Relaxed structures from a DFT study of Re substituting for Mo at the Σ5 (310)[001] symmetric tilt grain boundary in bcc Mo; one Re atom per 0.31 nm² of boundary, pulled along its normal at 0 K with the lateral lattice held, 52-site bicrystal 5.2 Å across at its narrowest with boundaries 13 Å apart

They can include metastable forms, forms that only their symmetry keeps from distorting, and reference structures, such as a clean host or a free molecule. Many lattices were held, and may come from another functional. Learned potentials proposed many of the starting structures, and made any amorphous part.

A periodic cell (50 Mo and 2 Re atoms), relaxed in r2SCAN with the lattice held, which leaves a tensile stress of 0.5 GPa along z:
52
Lattice="6.3104 0 0 -1.5776 4.9888 0 0 0 26.4283" pbc="T T T"
Mo 1.591 4.445 0.005
Mo 1.169 1.541 1.194
Mo 4.335 1.545 1.172
Mo -0.297 3.543 2.137
Mo 2.857 3.54 2.123
Mo 2.833 0.527 3.118
Mo 5.986 0.527 3.117
Mo 1.268 2.535 4.127
Mo 4.421 2.537 4.123
Mo -0.314 4.526 5.115
Mo 2.842 4.524 5.11
Mo -0.317 1.53 6.111
Mo 2.838 1.528 6.108
Mo 1.259 3.53 7.116
Mo 4.414 3.532 7.114
Mo 1.26 0.534 8.116
Mo 4.415 0.539 8.111
Mo -0.313 2.521 9.099
Mo 2.844 2.517 9.103
Mo 1.246 4.519 10.104
Mo 4.398 4.536 10.097
Mo 1.271 1.511 11.117
Mo 4.435 1.534 11.133
Re -0.377 3.532 11.983
Mo 2.763 3.52 12.014
Mo 3.133 0.548 13.219
Mo -0.024 0.562 13.196
Mo 0.389 3.447 14.386
Mo 3.555 3.451 14.408
Mo 1.867 1.452 15.337
Mo 5.021 1.449 15.351
Mo -1.261 4.465 16.331
Mo 1.892 4.465 16.332
Mo 0.303 2.455 17.337
Mo 3.456 2.456 17.341
Mo 1.883 0.468 18.324
Mo 5.038 0.466 18.329
Mo 1.887 3.464 19.321
Mo 5.042 3.462 19.325
Mo 0.31 1.46 20.328
Mo 3.466 1.462 20.33
Mo 0.309 4.454 21.325
Mo 3.465 4.458 21.33
Mo 1.88 2.476 22.317
Mo 5.037 2.471 22.313
Mo 0.327 0.456 23.312
Mo 3.478 0.474 23.318
Mo 0.289 3.459 24.347
Mo 3.454 3.482 24.33
Mo 1.962 1.473 25.229
Re 5.102 1.46 25.198
Mo 4.748 4.43 26.411

A periodic cell (50 Mo and 2 Re atoms), relaxed in r2SCAN with the lattice held, which leaves a tensile stress of 12.0 GPa along z:
52
Lattice="6.3104 0 0 -1.5776 4.9888 0 0 0 27.2212" pbc="T T T"
Mo 1.593 4.473 0.003
Mo 1.172 1.557 1.237
Mo 4.339 1.564 1.2
Mo -0.31 3.565 2.224
Mo 2.843 3.563 2.208
Mo 2.832 0.545 3.22
Mo 5.985 0.546 3.222
Mo 1.26 2.545 4.262
Mo 4.414 2.546 4.255
Mo -0.32 4.531 5.274
Mo 2.835 4.53 5.269
Mo -0.324 1.53 6.297
Mo 2.831 1.527 6.291
Mo 1.252 3.523 7.331
Mo 4.407 3.525 7.327
Mo 4.409 0.525 8.349
Mo 1.254 0.521 8.355
Mo -0.321 2.505 9.363
Mo 2.836 2.5 9.368
Mo 1.243 4.493 10.403
Mo 4.397 4.511 10.395
Mo 1.257 1.484 11.426
Mo 4.424 1.51 11.441
Re -0.374 3.511 12.337
Mo 2.763 3.495 12.371
Mo -0.029 0.53 13.578
Mo 3.13 0.516 13.616
Mo 0.383 3.425 14.811
Mo 3.552 3.434 14.847
Mo 1.879 1.427 15.818
Mo 5.032 1.426 15.835
Mo -1.263 4.444 16.833
Mo 1.89 4.444 16.832
Mo 0.308 2.443 17.866
Mo 3.462 2.445 17.872
Mo 1.887 0.46 18.879
Mo 5.042 0.459 18.886
Mo 1.89 3.463 19.902
Mo 5.045 3.46 19.907
Mo 0.314 1.465 20.938
Mo 3.47 1.467 20.941
Mo 0.312 4.465 21.96
Mo 3.467 4.469 21.966
Mo 1.885 2.49 22.98
Mo 5.042 2.485 22.973
Mo 0.325 0.479 24.006
Mo 3.478 0.498 24.014
Mo 3.465 3.506 25.037
Mo 0.298 3.481 25.053
Re 5.095 1.481 25.947
Mo 1.958 1.494 25.982
Mo 4.752 4.462 27.191

A periodic cell (50 Mo and 2 Re atoms), relaxed in r2SCAN with the lattice held, which leaves a tensile stress of 21.1 GPa along z:
52
Lattice="6.3104 0 0 -1.5776 4.9888 0 0 0 28.014" pbc="T T T"
Mo 1.595 4.518 0.008
Mo 4.335 1.593 1.227
Mo 1.165 1.581 1.281
Mo -0.323 3.594 2.312
Mo 2.831 3.597 2.292
Mo 2.832 0.571 3.324
Mo 5.985 0.571 3.33
Mo 1.255 2.562 4.398
Mo 4.41 2.563 4.389
Mo -0.323 4.543 5.435
Mo 2.832 4.543 5.428
Mo -0.325 1.536 6.482
Mo 2.83 1.533 6.475
Mo 1.251 3.523 7.545
Mo 4.406 3.525 7.54
Mo 1.254 0.514 8.59
Mo 4.409 0.519 8.582
Mo -0.323 2.494 9.622
Mo 2.834 2.49 9.631
Mo 1.246 4.474 10.701
Mo 4.401 4.494 10.689
Mo 1.252 1.463 11.735
Mo 4.42 1.491 11.746
Re -0.37 3.492 12.683
Mo 2.768 3.474 12.721
Mo -0.027 0.489 13.952
Mo 3.131 0.481 14.016
Mo 0.39 3.406 15.234
Mo 3.561 3.419 15.288
Mo 1.896 1.403 16.298
Mo 5.049 1.407 16.319
Mo -1.259 4.429 17.336
Mo 1.894 4.429 17.331
Mo 0.316 2.437 18.397
Mo 3.471 2.438 18.405
Mo 1.894 0.457 19.435
Mo 5.05 0.457 19.442
Mo 1.897 3.467 20.482
Mo 5.052 3.464 20.488
Mo 0.32 1.475 21.547
Mo 3.475 1.477 21.552
Mo 0.317 4.481 22.589
Mo 3.472 4.486 22.597
Mo 1.892 2.51 23.638
Mo 5.049 2.506 23.629
Mo 0.326 0.506 24.696
Mo 3.481 0.526 24.707
Mo 3.475 3.537 25.742
Mo 0.307 3.509 25.753
Mo 1.959 1.525 26.729
Re 5.096 1.508 26.69
Mo 4.753 4.513 27.96

A periodic cell (50 Mo and 2 Re atoms), relaxed in r2SCAN with the lattice held, which leaves a tensile stress of 27.9 GPa along z:
52
Lattice="6.3104 0 0 -1.5776 4.9888 0 0 0 28.8069" pbc="T T T"
Mo 1.603 4.562 0.057
Mo 4.337 1.619 1.247
Mo 1.161 1.598 1.34
Mo -0.323 3.616 2.411
Mo 2.83 3.633 2.374
Mo 2.843 0.592 3.431
Mo 5.997 0.592 3.448
Mo 1.264 2.575 4.541
Mo 4.42 2.576 4.53
Mo -0.313 4.55 5.603
Mo 2.841 4.55 5.591
Mo -0.315 1.538 6.671
Mo 2.841 1.534 6.663
Mo 1.263 3.518 7.759
Mo 4.418 3.522 7.752
Mo 1.266 0.504 8.824
Mo 4.42 0.51 8.811
Mo -0.311 2.481 9.877
Mo 2.846 2.476 9.888
Mo 1.259 4.45 10.994
Mo 4.414 4.475 10.974
Mo 1.261 1.434 12.048
Mo 4.426 1.472 12.037
Re -0.361 3.469 13.017
Mo 2.785 3.447 13.069
Mo -0.017 0.426 14.285
Mo 3.128 0.438 14.461
Mo 0.391 3.381 15.651
Mo 3.566 3.403 15.746
Mo 1.899 1.369 16.777
Mo 5.052 1.386 16.814
Mo 1.887 4.41 17.834
Mo -1.267 4.41 17.852
Mo 0.31 2.426 18.934
Mo 3.465 2.427 18.944
Mo 1.889 0.451 19.994
Mo 5.043 0.453 20.006
Mo 1.889 3.467 21.066
Mo 5.045 3.464 21.076
Mo 0.312 1.48 22.155
Mo 3.466 1.484 22.162
Mo 0.31 4.492 23.215
Mo 3.464 4.498 23.228
Mo 1.884 2.526 24.292
Mo 5.041 2.521 24.281
Mo 0.316 0.527 25.378
Mo 3.471 0.552 25.397
Mo 0.304 3.53 26.44
Mo 3.468 3.568 26.451
Re 5.092 1.534 27.421
Mo 1.946 1.554 27.472
Mo 4.747 4.576 28.692

A periodic cell (50 Mo and 2 Re atoms), relaxed in r2SCAN with the lattice held, which leaves a tensile stress of 27.2 GPa along z:
52
Lattice="6.3104 0 0 -1.5776 4.9888 0 0 0 29.5997" pbc="T T T"
Mo 1.508 4.775 0.542
Mo 4.639 1.653 1.257
Mo 1.553 1.584 1.684
Mo 3.101 3.704 2.545
Mo -0.073 3.639 2.639
Mo 3.1 0.666 3.649
Mo -0.053 0.637 3.656
Mo 4.685 2.643 4.728
Mo 1.528 2.645 4.757
Mo -0.043 4.619 5.82
Mo 3.107 4.611 5.804
Mo -0.051 1.605 6.882
Mo 3.103 1.591 6.864
Mo 4.683 3.584 7.949
Mo 1.531 3.582 7.97
Mo 1.532 0.553 9.009
Mo 4.682 0.575 9.029
Mo -0.05 2.542 10.101
Mo 3.106 2.526 10.071
Mo 1.52 4.517 11.193
Mo 4.673 4.534 11.17
Mo 1.535 1.48 12.234
Mo 4.671 1.566 12.229
Mo 3.116 3.564 13.183
Re -0.093 3.543 13.327
Mo 0.026 0.41 14.308
Mo 3.229 0.233 15.315
Mo 0.102 3.348 16.051
Mo 3.191 3.419 16.463
Mo 1.641 1.298 17.326
Mo 4.811 1.365 17.417
Mo 1.64 4.337 18.429
Mo 4.793 4.365 18.438
Mo 0.054 2.36 19.508
Mo 3.212 2.358 19.539
Mo 1.633 0.391 20.585
Mo 4.783 0.384 20.599
Mo 1.637 3.41 21.644
Mo 4.79 3.397 21.664
Mo 0.056 1.418 22.73
Mo 3.208 1.419 22.75
Mo 0.055 4.426 23.809
Mo 3.205 4.448 23.788
Mo 1.632 2.473 24.85
Mo 4.788 2.458 24.884
Mo 0.064 0.465 25.952
Mo 3.217 0.482 25.973
Mo 0.066 3.431 27.008
Mo 3.201 3.521 27.012
Mo 1.618 1.429 27.956
Re 4.83 1.457 28.122
Mo 4.709 4.592 29.085

A periodic cell (50 Mo and 2 Re atoms), relaxed in r2SCAN with the lattice held, which leaves a tensile stress of 27.9 GPa along z:
52
Lattice="6.3104 0 0 -1.5776 4.9888 0 0 0 29.2033" pbc="T T T"
Mo 1.551 4.659 0.317
Mo 4.524 1.615 1.218
Mo 1.411 1.546 1.543
Mo 2.985 3.648 2.42
Mo -0.168 3.567 2.518
Mo -0.164 0.577 3.547
Mo 2.989 0.599 3.515
Mo 1.419 2.579 4.645
Mo 4.579 2.573 4.613
Mo -0.155 4.547 5.702
Mo 2.996 4.546 5.684
Mo -0.161 1.537 6.772
Mo 2.994 1.525 6.752
Mo 4.571 3.517 7.839
Mo 1.417 3.513 7.864
Mo 1.417 0.489 8.91
Mo 4.569 0.507 8.918
Mo -0.16 2.477 9.982
Mo 2.998 2.458 9.978
Mo 1.408 4.441 11.106
Mo 4.558 4.467 11.058
Mo 1.42 1.419 12.148
Mo 4.56 1.489 12.133
Re -0.214 3.488 13.147
Mo 2.972 3.449 13.152
Mo -0.001 0.381 14.242
Mo 3.189 0.351 14.919
Mo 0.216 3.394 15.821
Mo 3.329 3.464 16.142
Mo 1.754 1.363 17.02
Mo 4.907 1.443 17.119
Mo 1.75 4.412 18.116
Mo 4.903 4.433 18.147
Mo 0.16 2.436 19.214
Mo 3.319 2.431 19.245
Mo 1.742 0.464 20.285
Mo 4.894 0.462 20.303
Mo 1.745 3.485 21.353
Mo 4.9 3.473 21.373
Mo 0.168 1.493 22.44
Mo 3.322 1.497 22.465
Mo 0.169 4.503 23.519
Mo 3.321 4.52 23.511
Mo 4.899 2.533 24.582
Mo 1.741 2.552 24.579
Mo 0.18 0.542 25.659
Mo 3.33 0.569 25.706
Mo 0.178 3.521 26.734
Mo 3.318 3.591 26.749
Re 4.951 1.523 27.747
Mo 1.765 1.56 27.753
Mo 4.741 4.631 28.844

A periodic cell (50 Mo and 2 Re atoms), relaxed in r2SCAN with the lattice held, which leaves a tensile stress of 27.1 GPa along z:
52
Lattice="6.3104 0 0 -1.5776 4.9888 0 0 0 29.4015" pbc="T T T"
Mo 1.514 4.728 0.435
Mo 4.608 1.638 1.231
Mo 1.511 1.562 1.6
Mo 3.067 3.679 2.469
Mo -0.094 3.608 2.558
Mo -0.082 0.612 3.582
Mo 3.071 0.638 3.572
Mo 1.5 2.618 4.684
Mo 4.658 2.615 4.65
Mo -0.072 4.591 5.739
Mo 3.079 4.585 5.726
Mo -0.078 1.58 6.805
Mo 3.076 1.566 6.787
Mo 1.503 3.557 7.893
Mo 4.655 3.559 7.872
Mo 1.505 0.531 8.931
Mo 4.656 0.551 8.951
Mo -0.076 2.52 10.019
Mo 3.081 2.502 9.994
Mo 1.496 4.494 11.116
Mo 4.647 4.512 11.09
Mo 1.513 1.462 12.155
Mo 4.647 1.543 12.152
Mo 3.089 3.535 13.111
Re -0.119 3.53 13.231
Mo 0.011 0.399 14.232
Mo 3.226 0.259 15.181
Mo 0.113 3.363 15.938
Mo 3.206 3.437 16.332
Mo 1.656 1.319 17.198
Mo 4.822 1.387 17.29
Mo 1.656 4.359 18.302
Mo 4.808 4.387 18.31
Mo 0.071 2.383 19.38
Mo 3.229 2.381 19.412
Mo 1.65 0.415 20.455
Mo 4.801 0.407 20.472
Mo 1.655 3.435 21.518
Mo 4.809 3.421 21.533
Mo 0.076 1.442 22.601
Mo 3.228 1.445 22.623
Mo 0.077 4.452 23.68
Mo 3.228 4.472 23.663
Mo 1.652 2.501 24.726
Mo 4.809 2.483 24.744
Mo 0.088 0.493 25.818
Mo 3.239 0.511 25.848
Mo 0.088 3.465 26.882
Mo 3.224 3.54 26.889
Mo 1.652 1.481 27.854
Re 4.856 1.476 27.939
Mo 4.72 4.599 28.967

A periodic cell (50 Mo and 2 Re atoms), relaxed in PBEsol with the lattice held, which leaves a tensile stress of 0.1 GPa along z:
52
Lattice="6.2637 0 0 -1.5659 4.9519 0 0 0 26.233" pbc="T T T"
Mo 1.172 1.523 1.178
Mo 4.318 1.527 1.164
Mo -0.28 3.519 2.123
Mo 2.85 3.516 2.109
Mo 2.826 0.525 3.092
Mo 5.956 0.524 3.091
Mo 1.274 2.516 4.09
Mo 4.404 2.518 4.088
Mo -0.295 4.492 5.071
Mo 2.837 4.491 5.067
Mo -0.298 1.518 6.061
Mo 2.833 1.516 6.057
Mo 1.266 3.503 7.056
Mo 4.398 3.506 7.055
Mo 1.267 0.53 8.048
Mo 4.398 0.535 8.043
Mo -0.295 2.502 9.027
Mo 2.839 2.497 9.029
Mo 1.256 4.482 10.017
Mo 4.381 4.501 10.013
Mo 1.279 1.494 11.018
Mo 4.416 1.518 11.038
Re -0.356 3.511 11.892
Mo 2.761 3.498 11.919
Mo -0.022 0.601 13.09
Mo 3.111 0.569 13.111
Mo 0.378 3.422 14.281
Mo 3.523 3.427 14.295
Mo 1.846 1.434 15.225
Mo 4.976 1.431 15.24
Mo -1.26 4.426 16.208
Mo 1.87 4.425 16.208
Mo 0.293 2.432 17.204
Mo 3.422 2.433 17.206
Mo 1.859 0.459 18.183
Mo 4.991 0.458 18.188
Mo 1.864 3.434 19.173
Mo 4.995 3.432 19.177
Mo 0.299 1.444 20.172
Mo 3.431 1.447 20.173
Mo 0.299 4.415 21.159
Mo 3.43 4.42 21.164
Mo 4.992 2.448 22.143
Mo 1.857 2.453 22.145
Mo 0.315 0.449 23.129
Mo 3.44 0.468 23.133
Mo 3.418 3.456 24.135
Mo 0.281 3.432 24.154
Re 5.053 1.439 25.009
Mo 1.936 1.452 25.036
Mo 4.718 4.35 26.207
Mo 1.585 4.38 26.228

A periodic cell (50 Mo and 2 Re atoms), relaxed in PBEsol with the lattice held, which leaves a tensile stress of 11.9 GPa along z:
52
Lattice="6.2637 0 0 -1.5659 4.9519 0 0 0 27.02" pbc="T T T"
Mo 1.171 1.542 1.221
Mo 4.319 1.551 1.194
Mo -0.298 3.544 2.21
Mo 2.832 3.543 2.193
Mo 2.82 0.548 3.195
Mo 5.95 0.548 3.198
Mo 1.261 2.532 4.224
Mo 4.391 2.533 4.22
Mo -0.306 4.504 5.231
Mo 2.826 4.503 5.225
Mo -0.31 1.525 6.246
Mo 2.821 1.522 6.241
Mo 1.254 3.503 7.27
Mo 4.385 3.506 7.268
Mo 1.256 0.524 8.286
Mo 4.387 0.529 8.281
Mo -0.308 2.493 9.291
Mo 2.826 2.488 9.295
Mo 1.247 4.464 10.314
Mo 4.375 4.483 10.309
Mo 1.259 1.477 11.329
Mo 4.398 1.503 11.35
Re -0.357 3.498 12.247
Mo 2.757 3.482 12.275
Mo 3.099 0.546 13.503
Mo -0.037 0.581 13.468
Mo 0.364 3.404 14.704
Mo 3.513 3.413 14.731
Mo 1.851 1.413 15.703
Mo 4.981 1.411 15.72
Mo -1.267 4.408 16.707
Mo 1.863 4.407 16.705
Mo 0.292 2.422 17.73
Mo 3.422 2.423 17.734
Mo 1.858 0.452 18.735
Mo 4.99 0.452 18.741
Mo 1.862 3.433 19.751
Mo 4.994 3.431 19.757
Mo 0.298 1.449 20.778
Mo 3.429 1.452 20.78
Mo 0.296 4.426 21.791
Mo 3.427 4.432 21.796
Mo 1.857 2.467 22.805
Mo 4.992 2.462 22.801
Mo 0.308 0.473 23.819
Mo 3.436 0.491 23.824
Mo 3.424 3.478 24.839
Mo 0.285 3.452 24.86
Mo 1.926 1.474 25.785
Re 5.04 1.458 25.757
Mo 1.584 4.409 27.013
Mo 4.72 4.373 26.978

A periodic cell (50 Mo and 2 Re atoms), relaxed in PBEsol with the lattice held, which leaves a tensile stress of 21.2 GPa along z:
52
Lattice="6.2637 0 0 -1.5659 4.9519 0 0 0 27.807" pbc="T T T"
Mo 4.327 1.572 1.223
Mo 1.174 1.554 1.267
Mo -0.309 3.56 2.294
Mo 2.821 3.564 2.273
Mo 2.821 0.563 3.298
Mo 5.951 0.562 3.306
Mo 1.257 2.539 4.359
Mo 4.388 2.54 4.353
Mo -0.309 4.506 5.391
Mo 2.823 4.506 5.383
Mo -0.313 1.522 6.432
Mo 2.819 1.519 6.424
Mo 1.253 3.494 7.482
Mo 4.384 3.497 7.479
Mo 1.255 0.508 8.521
Mo 4.386 0.514 8.514
Mo -0.31 2.475 9.55
Mo 2.824 2.47 9.556
Mo 1.249 4.438 10.609
Mo 4.378 4.458 10.602
Mo 1.252 1.45 11.638
Mo 4.394 1.479 11.657
Re -0.35 3.474 12.594
Mo 2.762 3.454 12.626
Mo -0.036 0.542 13.833
Mo 3.099 0.506 13.9
Mo 0.359 3.378 15.127
Mo 3.511 3.395 15.171
Mo 1.864 1.386 16.177
Mo 4.994 1.39 16.197
Mo -1.266 4.388 17.209
Mo 1.864 4.387 17.202
Mo 0.298 2.41 18.256
Mo 3.428 2.411 18.262
Mo 1.863 0.444 19.286
Mo 4.994 0.444 19.294
Mo 1.867 3.431 20.328
Mo 4.998 3.428 20.335
Mo 0.302 1.452 21.382
Mo 3.433 1.455 21.385
Mo 0.3 4.436 22.418
Mo 3.43 4.441 22.425
Mo 1.862 2.48 23.459
Mo 4.997 2.475 23.454
Mo 0.308 0.492 24.505
Mo 3.437 0.511 24.512
Mo 3.434 3.5 25.541
Mo 0.293 3.471 25.561
Mo 1.924 1.496 26.53
Re 5.036 1.475 26.498
Mo 4.723 4.407 27.736
Mo 1.587 4.444 27.803

A periodic cell (50 Mo and 2 Re atoms), relaxed in PBEsol with the lattice held, which leaves a tensile stress of 28.1 GPa along z:
52
Lattice="6.2637 0 0 -1.5659 4.9519 0 0 0 28.594" pbc="T T T"
Mo 1.583 4.486 0.043
Mo 4.347 1.594 1.244
Mo 1.192 1.558 1.337
Mo 2.824 3.586 2.346
Mo -0.308 3.563 2.378
Mo 2.834 0.572 3.401
Mo 5.964 0.57 3.421
Mo 1.267 2.54 4.497
Mo 4.398 2.542 4.488
Mo 2.834 4.502 5.54
Mo -0.297 4.5 5.552
Mo -0.302 1.512 6.616
Mo 2.831 1.508 6.606
Mo 1.267 3.478 7.692
Mo 4.397 3.483 7.685
Mo 4.398 0.494 8.739
Mo 1.268 0.486 8.751
Mo 2.837 2.443 9.808
Mo -0.297 2.45 9.8
Mo 1.263 4.404 10.896
Mo 4.392 4.428 10.884
Mo 1.263 1.413 11.947
Mo 4.401 1.45 11.949
Re -0.336 3.444 12.925
Mo 2.78 3.417 12.969
Mo -0.022 0.473 14.154
Mo 3.104 0.458 14.34
Mo 0.341 3.349 15.54
Mo 3.496 3.385 15.633
Mo 1.863 1.357 16.643
Mo 4.995 1.38 16.675
Mo -1.277 4.372 17.718
Mo 1.853 4.37 17.698
Mo 0.288 2.401 18.784
Mo 3.419 2.403 18.794
Mo 1.853 0.44 19.837
Mo 4.984 0.443 19.849
Mo 1.855 3.435 20.903
Mo 4.988 3.431 20.913
Mo 0.29 1.46 21.982
Mo 3.42 1.464 21.989
Mo 0.288 4.449 23.036
Mo 3.418 4.457 23.048
Mo 1.85 2.499 24.105
Mo 4.984 2.493 24.097
Mo 0.295 0.514 25.181
Mo 3.424 0.539 25.193
Mo 0.286 3.492 26.247
Mo 3.424 3.529 26.243
Re 5.022 1.499 27.222
Mo 1.907 1.526 27.266
Mo 4.709 4.469 28.451

A periodic cell (50 Mo and 2 Re atoms), relaxed in PBEsol with the lattice held, which leaves a tensile stress of 29.4 GPa along z:
52
Lattice="6.2637 0 0 -1.5659 4.9519 0 0 0 29.381" pbc="T T T"
Mo 1.52 4.69 0.413
Mo 4.616 1.615 1.276
Mo 1.522 1.546 1.56
Mo -0.069 3.578 2.54
Mo 3.076 3.636 2.473
Mo -0.057 0.602 3.585
Mo 3.077 0.622 3.565
Mo 4.646 2.587 4.65
Mo 1.512 2.584 4.672
Mo -0.05 4.544 5.737
Mo 3.079 4.542 5.72
Mo 3.075 1.544 6.786
Mo -0.057 1.553 6.801
Mo 1.514 3.517 7.885
Mo 4.641 3.518 7.868
Mo 1.513 0.512 8.928
Mo 4.64 0.529 8.943
Mo -0.055 2.483 10.011
Mo 3.077 2.468 9.996
Mo 1.503 4.441 11.105
Mo 4.635 4.461 11.096
Mo 1.523 1.445 12.157
Mo 4.635 1.507 12.151
Mo 3.074 3.485 13.132
Re -0.085 3.487 13.224
Mo 0.013 0.408 14.235
Mo 3.177 0.249 15.127
Mo 0.076 3.33 15.965
Mo 3.168 3.397 16.27
Mo 1.616 1.306 17.178
Mo 4.763 1.364 17.249
Mo 1.615 4.321 18.27
Mo 4.749 4.342 18.29
Mo 0.047 2.356 19.356
Mo 3.181 2.358 19.378
Mo 1.614 0.402 20.426
Mo 4.742 0.399 20.445
Mo 1.619 3.401 21.493
Mo 4.75 3.391 21.506
Mo 0.052 1.426 22.574
Mo 3.18 1.428 22.591
Mo 0.054 4.416 23.65
Mo 3.182 4.432 23.636
Mo 1.617 2.478 24.703
Mo 4.749 2.462 24.715
Mo 0.06 0.485 25.801
Mo 3.192 0.505 25.812
Mo 0.059 3.441 26.858
Mo 3.173 3.499 26.865
Mo 1.623 1.465 27.844
Re 4.78 1.459 27.92
Mo 4.681 4.532 28.944

A periodic cell (50 Mo and 2 Re atoms), relaxed in PBEsol with the lattice held, which leaves a tensile stress of 29.6 GPa along z:
52
Lattice="6.2637 0 0 -1.5659 4.9519 0 0 0 29.7745" pbc="T T T"
Mo 1.535 4.761 0.542
Mo 4.65 1.645 1.322
Mo 1.568 1.583 1.673
Mo 3.121 3.679 2.567
Mo -0.036 3.625 2.651
Mo -0.016 0.643 3.683
Mo 3.118 0.667 3.659
Mo 1.555 2.63 4.769
Mo 4.689 2.632 4.751
Mo -0.006 4.59 5.845
Mo 3.122 4.586 5.821
Mo -0.013 1.597 6.904
Mo 3.118 1.588 6.885
Mo 1.559 3.561 7.988
Mo 4.685 3.562 7.971
Mo 1.559 0.554 9.03
Mo 4.686 0.575 9.047
Mo -0.01 2.526 10.129
Mo 3.121 2.515 10.094
Mo 1.548 4.488 11.208
Mo 4.683 4.507 11.208
Mo 4.681 1.56 12.249
Mo 1.566 1.48 12.262
Mo 3.128 3.552 13.217
Re -0.031 3.514 13.38
Mo 0.063 0.417 14.325
Mo 3.153 0.189 15.446
Mo 0.042 3.309 16.218
Mo 3.121 3.37 16.577
Mo 1.569 1.276 17.467
Mo 4.728 1.329 17.555
Mo 1.573 4.286 18.56
Mo 4.707 4.312 18.584
Mo 0.004 2.322 19.653
Mo 3.137 2.325 19.67
Mo 1.572 0.369 20.722
Mo 4.699 0.365 20.748
Mo 1.576 3.367 21.786
Mo 4.707 3.358 21.804
Mo 0.009 1.393 22.872
Mo 3.136 1.394 22.889
Mo 0.01 4.38 23.949
Mo 3.137 4.401 23.932
Mo 1.575 2.441 24.996
Mo 4.706 2.43 25.028
Mo 0.014 0.449 26.109
Mo 3.149 0.468 26.11
Mo 0.016 3.398 27.152
Mo 3.131 3.475 27.164
Mo 1.571 1.408 28.122
Re 4.73 1.441 28.275
Mo 4.638 4.536 29.23

A periodic cell (50 Mo and 2 Re atoms), relaxed in RPBE with the lattice held, which leaves a tensile stress of 0.0 GPa along z:
52
Lattice="6.3545 0 0 -1.5886 5.0237 0 0 0 26.6131" pbc="T T T"
Mo 1.605 4.452 0.001
Mo 1.191 1.541 1.205
Mo 4.381 1.545 1.181
Mo 2.888 3.56 2.143
Mo -0.288 3.563 2.157
Mo 2.863 0.528 3.14
Mo 6.037 0.527 3.14
Mo 1.29 2.55 4.155
Mo 4.465 2.551 4.152
Mo 2.874 4.552 5.146
Mo -0.304 4.554 5.15
Mo 2.869 1.535 6.149
Mo -0.308 1.537 6.152
Mo 1.279 3.551 7.163
Mo 4.457 3.553 7.162
Mo 1.281 0.534 8.169
Mo 4.458 0.539 8.164
Mo -0.303 2.534 9.159
Mo 2.877 2.53 9.163
Mo 1.266 4.545 10.169
Mo 4.439 4.563 10.163
Mo 1.292 1.516 11.184
Mo 4.478 1.541 11.202
Mo 2.796 3.547 12.095
Re -0.365 3.559 12.064
Mo -0.022 0.585 13.284
Mo 3.157 0.565 13.308
Mo 0.381 3.471 14.488
Mo 3.571 3.476 14.511
Mo 1.873 1.456 15.45
Mo 5.049 1.453 15.463
Mo -1.276 4.489 16.447
Mo 1.899 4.488 16.447
Mo 0.297 2.465 17.458
Mo 3.472 2.466 17.461
Mo 1.887 0.464 18.452
Mo 5.065 0.462 18.457
Mo 1.892 3.481 19.455
Mo 5.069 3.479 19.459
Mo 0.304 1.463 20.468
Mo 3.482 1.465 20.469
Mo 0.304 4.477 21.47
Mo 3.481 4.482 21.475
Mo 1.884 2.486 22.469
Mo 5.064 2.481 22.465
Mo 0.322 0.453 23.469
Mo 3.495 0.471 23.475
Mo 0.283 3.475 24.508
Mo 3.469 3.5 24.491
Mo 1.964 1.469 25.401
Re 5.126 1.458 25.37
Mo 4.784 4.433 26.59

A periodic cell (50 Mo and 2 Re atoms), relaxed in RPBE with the lattice held, which leaves a tensile stress of 10.5 GPa along z:
52
Lattice="6.3545 0 0 -1.5886 5.0237 0 0 0 27.4115" pbc="T T T"
Mo 1.607 4.48 0
Mo 1.193 1.557 1.248
Mo 4.384 1.566 1.211
Mo -0.302 3.585 2.246
Mo 2.874 3.585 2.229
Mo 2.861 0.549 3.244
Mo 6.036 0.548 3.247
Mo 1.281 2.562 4.291
Mo 4.457 2.563 4.285
Mo -0.311 4.562 5.312
Mo 2.867 4.562 5.306
Mo -0.314 1.54 6.34
Mo 2.863 1.537 6.335
Mo 1.272 3.547 7.379
Mo 4.45 3.551 7.377
Mo 1.275 0.525 8.409
Mo 4.452 0.53 8.403
Mo -0.311 2.523 9.426
Mo 2.869 2.518 9.431
Mo 1.263 4.524 10.47
Mo 4.438 4.543 10.463
Mo 1.278 1.496 11.498
Mo 4.466 1.523 11.516
Re -0.361 3.543 12.422
Mo 2.797 3.528 12.455
Mo 3.151 0.54 13.706
Mo -0.03 0.559 13.668
Mo 0.374 3.454 14.917
Mo 3.566 3.463 14.953
Mo 1.884 1.435 15.934
Mo 5.06 1.434 15.951
Mo -1.278 4.472 16.952
Mo 1.897 4.472 16.95
Mo 0.301 2.457 17.991
Mo 3.477 2.458 17.996
Mo 1.891 0.459 19.012
Mo 5.069 0.458 19.017
Mo 1.895 3.483 20.041
Mo 5.072 3.48 20.046
Mo 0.308 1.47 21.082
Mo 3.485 1.473 21.085
Mo 0.306 4.49 22.11
Mo 3.483 4.495 22.115
Mo 1.889 2.502 23.137
Mo 5.069 2.497 23.132
Mo 0.32 0.477 24.169
Mo 3.495 0.496 24.176
Mo 0.292 3.496 25.222
Mo 3.48 3.524 25.203
Re 5.119 1.476 26.128
Mo 1.96 1.491 26.161
Mo 4.788 4.457 27.371
